Relaxed structures: Pnnm Zr2Se(100) on P4/n SrBr2(110)

2 cells of Zr2Se(100) on 1 of SrBr2(110), with [001] along [001]; the film is strained by +3.7% and −2.1% in the plane and −0.3% along its normal. The learned potential PET-MAD placed the film on the substrate, for up to three pairs of terminations. DFT then relaxed up to 6 Å on each side of the interface, with the rest of the substrate held and the rest of the film rigid, and the same atoms of each slab alone.

The interface (60 Br, 24 Se, 30 Sr and 48 Zr atoms), relaxed in r2SCAN+rVV10:
162
Lattice="7.0854 0 0 0 16.4021 0 0 0 51.2" pbc="T T F"
Br 6.983 0.196 6.619
Br 3.431 16.291 6.604
Sr 5.315 14.078 7.295
Sr 5.122 2.418 7.482
Br 4.745 11.197 8.213
Br 2.319 2.959 8.296
Br 6.142 5.213 8.316
Br 0.879 13.428 8.455
Sr 1.716 16.332 9.218
Sr 5.294 8.123 9.508
Br 2.72 6.646 10.024
Br 0.72 9.729 9.954
Br 6.325 1.673 10.069
Br 4.358 14.753 10.052
Sr 1.029 4.196 10.84
Sr 6.213 12.217 10.873
Br 2.662 1.631 11.821
Br 6.331 6.516 11.922
Br 4.407 9.87 11.905
Br 0.734 14.758 11.883
Sr 5.324 0.114 12.493
Sr 1.761 8.315 12.493
Br 6.33 3.117 13.367
Br 2.64 5.061 13.438
Br 0.756 11.318 13.367
Br 4.446 13.262 13.438
Sr 5.324 5.656 14.924
Sr 1.761 13.857 14.924
Br 0 0 15.038
Br 3.543 0 15.038
Br 0 8.201 15.038
Br 3.543 8.201 15.038
Sr 1.761 2.545 15.153
Sr 5.324 10.746 15.153
Br 4.446 3.14 16.638
Br 2.64 11.341 16.638
Br 0.756 5.084 16.71
Br 6.33 13.285 16.71
Sr 1.761 8.087 17.584
Sr 5.324 16.288 17.584
Br 0.756 1.671 18.155
Br 4.446 6.601 18.179
Br 6.33 9.872 18.155
Br 2.64 14.802 18.179
Sr 6.082 4.101 19.139
Sr 1.004 12.302 19.139
Br 4.446 1.6 20.099
Br 0.756 6.53 20.123
Br 2.64 9.801 20.099
Br 6.33 14.731 20.123
Sr 1.761 0.114 20.694
Sr 5.324 8.315 20.694
Br 0.756 3.117 21.568
Br 4.446 5.061 21.64
Br 6.33 11.318 21.568
Br 2.64 13.262 21.64
Sr 1.761 5.656 23.125
Sr 5.324 13.857 23.125
Br 0 0 23.239
Br 3.543 0 23.239
Br 0 8.201 23.239
Br 3.543 8.201 23.239
Sr 5.324 2.545 23.354
Sr 1.761 10.746 23.354
Br 2.64 3.14 24.839
Br 4.446 11.341 24.839
Br 6.33 5.084 24.911
Br 0.756 13.285 24.911
Sr 5.332 8.066 25.828
Sr 1.755 16.281 25.785
Br 6.303 1.611 26.242
Br 2.57 6.647 26.161
Br 0.783 9.877 26.349
Sr 0.923 4.267 27.292
Br 3.991 14.511 27.306
Sr 6.147 12.113 27.484
Br 2.58 1.568 28.338
Br 6.394 6.674 28.327
Br 4.395 9.793 28.258
Br 0.467 14.823 28.32
Sr 5.384 0.458 28.849
Sr 1.829 8.207 29.034
Br 2.774 5.301 29.42
Br 6.231 3.154 29.642
Br 1.175 11.191 29.725
Sr 2.514 13.746 30.406
Br 5.327 12.905 30.83
Sr 1.802 2.999 31.068
Br 1.478 16.364 31.769
Br 5.048 0.172 31.899
Se 3.307 8.645 31.925
Se 6.85 8.677 31.915
Zr 1.596 10.694 32.655
Zr 5.002 10.655 32.684
Se 3.338 5.026 32.849
Se 6.888 4.997 32.775
Zr 1.536 7.066 33.396
Zr 5.108 7.071 33.364
Zr 5.02 14.237 33.515
Zr 1.573 14.305 33.756
Zr 3.213 0.684 33.998
Zr 6.931 0.706 34.007
Se 3.3 12.201 34.142
Se 6.866 12.206 34.06
Zr 5.099 3.371 34.199
Zr 1.536 3.44 34.318
Zr 3.317 9.235 34.748
Zr 6.858 9.277 34.72
Zr 3.352 5.592 35.588
Zr 6.835 5.596 35.575
Zr 1.527 11.549 36.091
Zr 5.094 11.533 36.091
Zr 6.836 14.277 36.121
Se 3.333 2.601 36.166
Se 6.84 2.601 36.171
Zr 3.338 14.281 36.16
Zr 1.535 0.465 36.621
Zr 5.089 0.465 36.609
Zr 1.549 7.839 36.986
Zr 5.089 7.838 36.995
Se 3.315 9.896 37.444
Se 6.862 9.891 37.439
Zr 1.546 4.076 37.726
Zr 5.088 4.076 37.726
Se 1.545 14.35 38.245
Se 5.088 14.35 38.245
Se 3.317 6.142 38.315
Se 6.86 6.142 38.315
Zr 3.318 12.28 38.829
Zr 6.861 12.28 38.829
Se 1.544 1.702 39.125
Se 5.087 1.702 39.125
Zr 3.314 16.026 39.574
Zr 6.857 16.026 39.574
Zr 3.317 8.662 39.913
Zr 6.86 8.662 39.913
Zr 1.546 6.087 40.4
Zr 5.088 6.087 40.4
Se 1.546 10.809 40.423
Se 5.088 10.809 40.423
Zr 3.316 3.319 40.453
Zr 6.858 3.319 40.453
Zr 1.546 13.753 41.002
Zr 5.089 13.753 41.002
Zr 1.542 0.982 41.79
Zr 5.085 0.982 41.79
Zr 1.543 8.705 42.407
Zr 5.086 8.705 42.407
Zr 3.317 11.582 42.356
Zr 6.859 11.582 42.356
Se 1.544 3.989 42.506
Se 5.087 3.989 42.506
Zr 3.314 6.175 42.837
Zr 6.857 6.175 42.837
Zr 3.315 15.169 43.214
Zr 6.858 15.169 43.214
Zr 3.316 2.295 43.754
Zr 6.858 2.295 43.754
Se 1.545 13.115 43.775
Se 5.088 13.115 43.775
Se 1.544 0.403 44.584
Se 5.087 0.403 44.584

The slab of P4/n SrBr2(110) alone (60 Br and 30 Sr atoms), relaxed in r2SCAN+rVV10:
90
Lattice="7.0854 0 0 0 16.4021 0 0 0 38.4" pbc="T T F"
Br 6.983 0.196 6.695
Br 3.431 16.291 6.679
Sr 5.315 14.078 7.371
Sr 5.122 2.418 7.557
Br 4.745 11.197 8.289
Br 2.319 2.959 8.371
Br 6.142 5.213 8.392
Br 0.879 13.428 8.531
Sr 1.716 16.332 9.294
Sr 5.294 8.123 9.584
Br 0.72 9.729 10.03
Br 6.325 1.673 10.145
Br 2.72 6.646 10.1
Br 4.358 14.753 10.128
Sr 1.029 4.196 10.916
Sr 6.213 12.217 10.949
Br 2.662 1.631 11.897
Br 6.331 6.516 11.998
Br 4.407 9.87 11.981
Br 0.734 14.758 11.958
Sr 5.324 0.114 12.569
Sr 1.761 8.315 12.569
Br 6.33 3.117 13.443
Br 0.756 11.318 13.443
Br 2.64 5.061 13.514
Br 4.446 13.262 13.514
Sr 5.324 5.656 15
Sr 1.761 13.857 15
Br 0 0 15.114
Br 3.543 0 15.114
Br 0 8.201 15.114
Br 3.543 8.201 15.114
Sr 1.761 2.545 15.229
Sr 5.324 10.746 15.229
Br 4.446 3.14 16.714
Br 2.64 11.341 16.714
Br 0.756 5.084 16.785
Br 6.33 13.285 16.785
Sr 1.761 8.087 17.659
Sr 5.324 16.288 17.659
Br 0.756 1.671 18.231
Br 6.33 9.872 18.231
Br 4.446 6.601 18.255
Br 2.64 14.802 18.255
Sr 6.082 4.101 19.215
Sr 1.004 12.302 19.215
Br 4.446 1.6 20.175
Br 0.756 6.53 20.199
Br 2.64 9.801 20.175
Br 6.33 14.731 20.199
Sr 1.761 0.114 20.77
Sr 5.324 8.315 20.77
Br 0.756 3.117 21.644
Br 6.33 11.318 21.644
Br 4.446 5.061 21.715
Br 2.64 13.262 21.715
Sr 1.761 5.656 23.201
Sr 5.324 13.857 23.201
Br 0 0 23.315
Br 3.543 0 23.315
Br 0 8.201 23.315
Br 3.543 8.201 23.315
Sr 5.324 2.545 23.43
Sr 1.761 10.746 23.43
Br 2.64 3.14 24.915
Br 4.446 11.341 24.915
Br 6.33 5.084 24.987
Br 0.756 13.285 24.987
Sr 1.802 16.353 25.781
Sr 5.322 8.095 25.869
Br 2.668 6.543 26.444
Br 0.756 9.892 26.422
Br 6.361 1.655 26.452
Br 4.438 14.792 26.509
Sr 0.865 4.193 27.481
Sr 6.072 12.234 27.493
Br 0.788 14.778 28.238
Br 2.74 1.661 28.284
Br 4.373 9.774 28.331
Br 6.37 6.681 28.407
Sr 1.791 8.302 28.831
Sr 5.392 0.082 29.102
Br 6.218 2.984 29.887
Br 0.959 11.204 30.02
Br 4.799 13.461 30.041
Br 2.349 5.217 30.134
Sr 1.98 13.998 30.824
Sr 1.784 2.329 31.036
Br 3.67 0.13 31.719
Br 0.123 16.206 31.706

The strained slab of Pnnm Zr2Se(100) alone (24 Se and 48 Zr atoms), relaxed in r2SCAN+rVV10:
72
Lattice="7.0854 0 0 0 16.4021 0 0 0 25.6" pbc="T T F"
Se 3.324 8.681 6.477
Se 6.867 8.681 6.477
Se 3.324 4.998 7.271
Se 6.867 4.998 7.271
Zr 1.553 10.602 7.294
Zr 5.095 10.602 7.294
Zr 1.553 7.048 7.848
Zr 5.095 7.048 7.848
Zr 1.552 14.513 8.22
Zr 5.095 14.514 8.22
Zr 3.322 0.611 8.574
Zr 6.867 0.61 8.575
Se 3.324 12.284 8.587
Se 6.867 12.283 8.587
Zr 1.553 3.447 8.7
Zr 5.095 3.448 8.7
Zr 3.324 9.256 9.273
Zr 6.867 9.256 9.273
Zr 3.324 5.613 10.069
Zr 6.867 5.613 10.069
Zr 1.552 11.585 10.613
Zr 5.095 11.585 10.613
Se 3.324 2.678 10.657
Se 6.867 2.678 10.657
Zr 3.324 14.341 10.673
Zr 6.866 14.341 10.673
Zr 1.552 0.525 11.126
Zr 5.095 0.525 11.126
Zr 1.553 7.881 11.511
Zr 5.096 7.881 11.511
Se 3.324 9.946 11.96
Se 6.867 9.946 11.96
Zr 1.553 4.136 12.242
Zr 5.096 4.136 12.242
Se 3.324 6.202 12.831
Se 6.867 6.202 12.831
Se 1.552 14.411 12.761
Se 5.095 14.411 12.761
Zr 3.326 12.341 13.345
Zr 6.868 12.341 13.345
Se 1.552 1.762 13.641
Se 5.094 1.762 13.641
Zr 3.321 16.086 14.09
Zr 6.864 16.086 14.09
Zr 3.325 8.723 14.429
Zr 6.867 8.723 14.429
Zr 1.553 6.147 14.916
Zr 5.096 6.147 14.916
Se 1.553 10.869 14.938
Se 5.096 10.869 14.938
Zr 3.323 3.38 14.969
Zr 6.866 3.38 14.969
Zr 1.553 13.813 15.518
Zr 5.096 13.813 15.518
Zr 1.55 1.042 16.305
Zr 5.092 1.042 16.305
Zr 1.55 8.765 16.923
Zr 5.093 8.765 16.923
Zr 3.324 11.643 16.872
Zr 6.867 11.643 16.872
Se 1.551 4.049 17.022
Se 5.094 4.049 17.022
Zr 3.321 6.235 17.353
Zr 6.864 6.235 17.353
Zr 3.322 15.23 17.73
Zr 6.865 15.23 17.73
Zr 3.323 2.355 18.27
Zr 6.866 2.355 18.27
Se 1.552 13.175 18.291
Se 5.095 13.175 18.291
Se 1.552 0.463 19.1
Se 5.094 0.463 19.1

The interface (60 Br, 24 Se, 30 Sr and 48 Zr atoms), relaxed in r2SCAN+rVV10:
162
Lattice="7.0854 0 0 0 16.4021 0 0 0 51.84" pbc="T T F"
Br 3.154 4.372 6.753
Br 3.931 12.566 6.752
Br 0.17 0.08 8.124
Br 6.922 8.28 8.125
Br 3.775 0.005 8.16
Br 3.306 8.204 8.154
Sr 5.077 5.852 8.508
Sr 2.008 14.05 8.507
Sr 2.001 2.419 8.675
Sr 5.083 10.617 8.677
Br 4.715 3.023 9.95
Br 0.735 5.105 9.916
Br 6.354 13.305 9.915
Br 2.372 11.22 9.951
Sr 1.636 8.101 10.715
Sr 5.453 16.3 10.713
Br 0.825 1.667 11.505
Br 4.343 6.58 11.486
Br 6.263 9.871 11.507
Br 2.745 14.78 11.487
Sr 6.082 4.101 12.445
Sr 1.004 12.302 12.445
Br 4.446 1.6 13.405
Br 0.756 6.53 13.429
Br 2.64 9.801 13.405
Br 6.33 14.731 13.429
Sr 1.761 0.114 14
Sr 5.324 8.315 14
Br 0.756 3.117 14.874
Br 4.446 5.061 14.945
Br 6.33 11.318 14.874
Br 2.64 13.262 14.945
Sr 1.761 5.656 16.431
Sr 5.324 13.857 16.431
Br 0 0 16.546
Br 3.543 0 16.546
Br 0 8.201 16.546
Br 3.543 8.201 16.546
Sr 5.324 2.545 16.66
Sr 1.761 10.746 16.66
Br 2.64 3.14 18.145
Br 4.446 11.341 18.145
Br 6.33 5.084 18.217
Br 0.756 13.285 18.217
Sr 5.324 8.087 19.091
Sr 1.761 16.288 19.091
Br 6.33 1.671 19.662
Br 2.64 6.601 19.686
Br 0.756 9.872 19.662
Br 4.446 14.802 19.686
Sr 1.004 4.101 20.646
Sr 6.082 12.302 20.646
Br 2.64 1.6 21.606
Br 6.33 6.53 21.63
Br 4.446 9.801 21.606
Br 0.756 14.731 21.63
Sr 5.324 0.114 22.201
Sr 1.761 8.315 22.201
Br 6.33 3.117 23.075
Br 2.64 5.061 23.147
Br 0.756 11.318 23.075
Br 4.446 13.262 23.147
Sr 5.324 5.656 24.632
Sr 1.761 13.857 24.632
Br 0 0 24.747
Br 3.543 0 24.747
Br 0 8.201 24.747
Br 3.543 8.201 24.747
Sr 1.761 2.545 24.861
Sr 5.324 10.746 24.861
Br 4.446 3.165 26.277
Br 0.718 5.032 26.327
Br 2.679 11.4 26.378
Br 6.367 13.333 26.423
Sr 1.78 8.118 27.286
Sr 5.371 16.316 27.421
Br 6.39 9.975 27.676
Br 4.326 6.534 27.993
Br 0.772 1.691 28.09
Br 2.921 14.663 28.349
Sr 6.042 4.047 28.746
Sr 0.933 12.364 28.885
Br 0.652 6.413 29.579
Br 4.227 1.775 29.698
Br 2.55 9.898 29.874
Br 6.582 14.874 29.872
Sr 5.525 8.498 30.09
Sr 1.992 16.338 30.884
Br 5.984 11.443 31.097
Br 5.946 0.673 32.623
Se 4.076 7.883 32.586
Se 0.507 7.984 32.586
Se 0.543 4.239 33.244
Se 4.083 4.261 33.259
Zr 2.364 9.9 33.321
Zr 5.803 9.914 33.431
Zr 2.285 6.269 33.913
Zr 5.867 6.28 33.941
Zr 5.877 13.78 34.116
Zr 2.32 13.865 34.224
Zr 0.689 16.352 34.545
Zr 3.959 16.368 34.494
Se 0.572 11.615 34.58
Se 4.059 11.655 34.595
Zr 5.851 2.634 34.677
Zr 2.329 2.686 34.699
Zr 0.569 8.522 35.327
Zr 4.044 8.479 35.337
Zr 0.543 4.871 36.088
Zr 4.079 4.879 36.089
Zr 2.313 10.904 36.616
Zr 5.858 10.872 36.587
Se 0.541 1.938 36.658
Se 4.096 1.934 36.661
Zr 0.521 13.613 36.666
Zr 4.116 13.616 36.667
Zr 2.328 16.176 37.134
Zr 5.858 16.205 37.108
Zr 2.312 7.138 37.548
Zr 5.858 7.137 37.541
Se 0.542 9.215 37.971
Se 4.087 9.215 37.971
Zr 2.316 3.388 38.243
Zr 5.859 3.388 38.243
Se 0.545 5.454 38.833
Se 4.088 5.454 38.833
Se 2.316 13.662 38.763
Se 5.858 13.662 38.763
Zr 0.546 11.592 39.347
Zr 4.089 11.592 39.347
Se 2.315 1.013 39.642
Se 5.858 1.013 39.642
Zr 0.542 15.337 40.092
Zr 4.084 15.337 40.092
Zr 0.545 7.974 40.43
Zr 4.088 7.974 40.43
Zr 2.316 5.399 40.917
Zr 5.859 5.399 40.917
Se 2.316 10.12 40.94
Se 5.859 10.12 40.94
Zr 0.543 2.631 40.971
Zr 4.086 2.631 40.971
Zr 2.317 13.065 41.52
Zr 5.859 13.065 41.52
Zr 2.313 0.293 42.307
Zr 5.856 0.293 42.307
Zr 2.313 8.016 42.924
Zr 5.856 8.016 42.924
Zr 0.544 10.893 42.873
Zr 4.087 10.893 42.873
Se 2.315 3.3 43.024
Se 5.857 3.3 43.024
Zr 0.542 5.487 43.355
Zr 4.085 5.487 43.355
Zr 0.543 14.481 43.731
Zr 4.086 14.481 43.731
Zr 0.544 1.606 44.271
Zr 4.086 1.606 44.271
Se 2.315 12.427 44.292
Se 5.858 12.427 44.292
Se 2.315 16.117 45.101
Se 5.858 16.117 45.101

The slab of P4/n SrBr2(110) alone (60 Br and 30 Sr atoms), relaxed in r2SCAN+rVV10:
90
Lattice="7.0854 0 0 0 16.4021 0 0 0 38.4" pbc="T T F"
Br 3.154 4.372 6.913
Br 3.931 12.566 6.912
Br 3.775 0.005 8.321
Br 0.17 0.08 8.285
Br 3.306 8.204 8.315
Br 6.922 8.28 8.286
Sr 5.077 5.852 8.669
Sr 2.008 14.05 8.668
Sr 2.001 2.419 8.835
Sr 5.083 10.617 8.837
Br 4.715 3.023 10.11
Br 0.735 5.105 10.077
Br 2.372 11.22 10.112
Br 6.354 13.305 10.076
Sr 1.636 8.101 10.876
Sr 5.453 16.3 10.874
Br 4.343 6.58 11.647
Br 2.745 14.78 11.647
Br 0.825 1.667 11.666
Br 6.263 9.871 11.667
Sr 6.082 4.101 12.606
Sr 1.004 12.302 12.606
Br 4.446 1.6 13.566
Br 0.756 6.53 13.589
Br 2.64 9.801 13.566
Br 6.33 14.731 13.589
Sr 1.761 0.114 14.161
Sr 5.324 8.315 14.161
Br 0.756 3.117 15.035
Br 6.33 11.318 15.035
Br 4.446 5.061 15.106
Br 2.64 13.262 15.106
Sr 1.761 5.656 16.592
Sr 5.324 13.857 16.592
Br 0 0 16.706
Br 3.543 0 16.706
Br 0 8.201 16.706
Br 3.543 8.201 16.706
Sr 5.324 2.545 16.82
Sr 1.761 10.746 16.82
Br 2.64 3.14 18.306
Br 4.446 11.341 18.306
Br 6.33 5.084 18.378
Br 0.756 13.285 18.378
Sr 5.324 8.087 19.251
Sr 1.761 16.288 19.251
Br 6.33 1.671 19.823
Br 2.64 6.601 19.846
Br 0.756 9.872 19.823
Br 4.446 14.802 19.846
Sr 1.004 4.101 20.807
Sr 6.082 12.302 20.807
Br 2.64 1.6 21.767
Br 6.33 6.53 21.791
Br 4.446 9.801 21.767
Br 0.756 14.731 21.791
Sr 5.324 0.114 22.362
Sr 1.761 8.315 22.362
Br 6.33 3.117 23.236
Br 0.756 11.318 23.236
Br 2.64 5.061 23.307
Br 4.446 13.262 23.307
Sr 5.324 5.656 24.793
Sr 1.761 13.857 24.793
Br 0 0 24.907
Br 3.543 0 24.907
Br 0 8.201 24.907
Br 3.543 8.201 24.907
Sr 1.761 2.545 25.021
Sr 5.324 10.746 25.021
Br 4.426 3.23 26.511
Br 2.656 11.428 26.51
Br 0.736 5.126 26.619
Br 6.348 13.327 26.618
Sr 1.738 8.047 27.503
Sr 5.346 16.247 27.503
Br 0.736 1.736 27.86
Br 6.346 9.936 27.861
Br 4.276 6.528 28.369
Br 2.805 14.729 28.363
Sr 6.208 4.112 29.096
Sr 0.875 12.311 29.095
Br 4.449 1.658 29.877
Br 2.633 9.86 29.878
Br 0.488 6.722 30.121
Br 6.595 14.921 30.121
Sr 1.737 0.528 30.359
Sr 5.345 8.73 30.361
Br 0.668 3.018 31.474
Br 6.415 11.22 31.474

The interface (60 Br, 24 Se, 30 Sr and 48 Zr atoms), relaxed in r2SCAN+rVV10:
162
Lattice="7.0854 0 0 0 16.4021 0 0 0 51.2" pbc="T T F"
Br 0.69 5.198 6.737
Br 6.393 13.397 6.733
Sr 1.747 7.68 7.877
Sr 5.343 15.881 7.874
Br 0.479 1.487 8.101
Br 6.609 9.684 8.101
Br 4.461 6.562 8.338
Br 2.632 14.756 8.344
Sr 6.197 4.093 9.111
Sr 0.884 12.293 9.11
Br 4.286 1.664 9.883
Br 2.802 9.873 9.884
Br 0.732 6.465 10.369
Br 6.349 14.667 10.367
Sr 1.738 0.16 10.73
Sr 5.344 8.362 10.73
Br 0.729 3.078 11.601
Br 6.357 11.279 11.605
Br 4.429 4.973 11.706
Br 2.656 13.178 11.706
Sr 1.761 5.656 13.208
Sr 5.324 13.857 13.208
Br 0 0 13.322
Br 3.543 0 13.322
Br 0 8.201 13.322
Br 3.543 8.201 13.322
Sr 5.324 2.545 13.437
Sr 1.761 10.746 13.437
Br 2.64 3.14 14.922
Br 4.446 11.341 14.922
Br 6.33 5.084 14.994
Br 0.756 13.285 14.994
Sr 5.324 8.087 15.867
Sr 1.761 16.288 15.867
Br 6.33 1.671 16.439
Br 0.756 9.872 16.439
Br 2.64 6.601 16.463
Br 4.446 14.802 16.463
Sr 1.004 4.101 17.423
Sr 6.082 12.302 17.423
Br 2.64 1.6 18.383
Br 6.33 6.53 18.407
Br 4.446 9.801 18.383
Br 0.756 14.731 18.407
Sr 5.324 0.114 18.978
Sr 1.761 8.315 18.978
Br 6.33 3.117 19.852
Br 2.64 5.061 19.923
Br 0.756 11.318 19.852
Br 4.446 13.262 19.923
Sr 5.324 5.656 21.409
Sr 1.761 13.857 21.409
Br 0 0 21.523
Br 3.543 0 21.523
Br 0 8.201 21.523
Br 3.543 8.201 21.523
Sr 1.761 2.545 21.638
Sr 5.324 10.746 21.638
Br 4.446 3.14 23.123
Br 2.64 11.341 23.123
Br 0.756 5.084 23.195
Br 6.33 13.285 23.195
Sr 1.761 8.087 24.068
Sr 5.324 16.288 24.068
Br 0.756 1.671 24.64
Br 6.33 9.872 24.64
Br 4.446 6.601 24.664
Br 2.64 14.802 24.664
Sr 6.082 4.101 25.624
Sr 1.004 12.302 25.624
Br 0.784 6.536 26.423
Br 4.356 1.614 26.626
Br 2.663 9.875 26.596
Br 6.362 14.882 26.769
Sr 5.457 8.379 27.242
Sr 1.885 -0.001 27.415
Br 0.773 3.016 27.8
Br 4.885 5.147 28.186
Br 6.257 11.352 28.315
Br 2.241 13.4 28.409
Sr 2.048 5.718 29.056
Sr 5.489 2.256 29.534
Br 0.226 8.07 29.632
Br 3.794 8.237 29.697
Sr 1.915 10.559 29.763
Sr 6.245 14.005 30.142
Br 4.013 16.095 30.291
Br 0.546 0.243 30.375
Br 2.724 2.943 30.395
Br 3.873 12.753 31.833
Se 5.716 5.736 31.891
Se 2.134 5.785 32.009
Zr 0.325 3.734 32.643
Zr 4.04 3.759 32.671
Se 2.136 9.427 32.67
Se 5.705 9.431 32.675
Zr 0.357 7.385 33.276
Zr 3.954 7.382 33.255
Zr 0.318 16.225 33.372
Zr 4.063 16.227 33.354
Zr 2.001 13.675 33.806
Zr 5.819 13.682 33.846
Se 2.173 1.999 33.861
Se 5.714 2.007 33.958
Zr 0.379 10.985 34.082
Zr 3.929 11.01 34.068
Zr 2.159 5.09 34.66
Zr 5.719 5.159 34.673
Zr 2.16 8.767 35.451
Zr 5.698 8.75 35.451
Zr 0.412 2.726 35.923
Zr 3.931 2.733 35.92
Zr 2.176 0.023 35.984
Zr 5.696 0.015 36.019
Se 2.164 11.717 36.021
Se 5.694 11.705 36.031
Zr 3.921 13.844 36.441
Zr 0.403 13.86 36.484
Zr 0.394 6.482 36.887
Zr 3.932 6.484 36.894
Se 2.166 4.404 37.31
Se 5.709 4.404 37.312
Zr 0.391 10.231 37.587
Zr 3.934 10.231 37.587
Se 0.39 16.359 38.106
Se 3.933 16.359 38.106
Se 2.162 8.165 38.176
Se 5.705 8.165 38.176
Zr 2.164 2.027 38.691
Zr 5.706 2.027 38.691
Se 0.39 12.606 38.986
Se 3.933 12.606 38.986
Zr 2.159 14.684 39.435
Zr 5.702 14.684 39.435
Zr 2.163 5.645 39.774
Zr 5.705 5.645 39.774
Se 0.391 3.498 40.284
Se 3.934 3.498 40.284
Zr 0.391 8.22 40.261
Zr 3.934 8.22 40.261
Zr 2.161 10.988 40.314
Zr 5.704 10.988 40.314
Zr 0.392 0.554 40.863
Zr 3.934 0.554 40.863
Zr 0.388 13.325 41.651
Zr 3.93 13.325 41.651
Zr 2.162 2.725 42.217
Zr 5.705 2.725 42.217
Zr 0.388 5.603 42.268
Zr 3.931 5.603 42.268
Se 0.389 10.319 42.367
Se 3.932 10.319 42.367
Zr 2.159 8.132 42.699
Zr 5.702 8.132 42.699
Zr 2.16 15.54 43.075
Zr 5.703 15.54 43.075
Se 0.39 1.192 43.636
Se 3.933 1.192 43.636
Zr 2.161 12.013 43.615
Zr 5.704 12.013 43.615
Se 0.39 13.904 44.445
Se 3.932 13.904 44.445

The slab of P4/n SrBr2(110) alone (60 Br and 30 Sr atoms), relaxed in r2SCAN+rVV10:
90
Lattice="7.0854 0 0 0 16.4021 0 0 0 38.4" pbc="T T F"
Br 0.69 5.198 6.91
Br 6.393 13.397 6.906
Sr 1.747 7.68 8.05
Sr 5.343 15.881 8.047
Br 0.479 1.487 8.274
Br 6.609 9.684 8.274
Br 4.461 6.562 8.511
Br 2.632 14.756 8.516
Sr 6.197 4.093 9.284
Sr 0.884 12.293 9.283
Br 4.286 1.664 10.055
Br 2.802 9.873 10.056
Br 0.732 6.465 10.541
Br 6.349 14.667 10.54
Sr 1.738 0.16 10.903
Sr 5.344 8.362 10.903
Br 0.729 3.078 11.774
Br 6.357 11.279 11.777
Br 4.429 4.973 11.879
Br 2.656 13.178 11.879
Sr 1.761 5.656 13.381
Sr 5.324 13.857 13.381
Br 0 0 13.495
Br 3.543 0 13.495
Br 0 8.201 13.495
Br 3.543 8.201 13.495
Sr 5.324 2.545 13.609
Sr 1.761 10.746 13.609
Br 2.64 3.14 15.095
Br 4.446 11.341 15.095
Br 6.33 5.084 15.166
Br 0.756 13.285 15.166
Sr 5.324 8.087 16.04
Sr 1.761 16.288 16.04
Br 6.33 1.671 16.612
Br 2.64 6.601 16.635
Br 0.756 9.872 16.612
Br 4.446 14.802 16.635
Sr 1.004 4.101 17.595
Sr 6.082 12.302 17.595
Br 2.64 1.6 18.556
Br 6.33 6.53 18.579
Br 4.446 9.801 18.556
Br 0.756 14.731 18.579
Sr 5.324 0.114 19.151
Sr 1.761 8.315 19.151
Br 6.33 3.117 20.025
Br 0.756 11.318 20.025
Br 2.64 5.061 20.096
Br 4.446 13.262 20.096
Sr 5.324 5.656 21.582
Sr 1.761 13.857 21.582
Br 0 0 21.696
Br 3.543 0 21.696
Br 0 8.201 21.696
Br 3.543 8.201 21.696
Sr 1.761 2.545 21.81
Sr 5.324 10.746 21.81
Br 4.446 3.14 23.296
Br 2.64 11.341 23.296
Br 0.756 5.084 23.367
Br 6.33 13.285 23.367
Sr 1.761 8.087 24.241
Sr 5.324 16.288 24.241
Br 0.756 1.671 24.813
Br 4.446 6.601 24.836
Br 6.33 9.872 24.813
Br 2.64 14.802 24.836
Sr 6.082 4.101 25.797
Sr 1.004 12.302 25.797
Br 0.825 6.528 26.735
Br 6.262 14.729 26.735
Br 4.344 1.62 26.756
Br 2.742 9.822 26.757
Sr 1.635 0.1 27.531
Sr 5.449 8.301 27.531
Br 0.742 3.092 28.324
Br 4.718 5.177 28.297
Br 6.35 11.294 28.323
Br 2.369 13.377 28.292
Sr 1.999 5.779 29.57
Sr 5.085 13.981 29.569
Sr 5.086 2.349 29.735
Sr 1.998 10.548 29.735
Br 0.161 8.112 30.113
Br 3.768 8.192 30.082
Br 6.925 16.317 30.114
Br 3.312 16.397 30.086
Br 3.156 3.831 31.493
Br 3.926 12.035 31.494
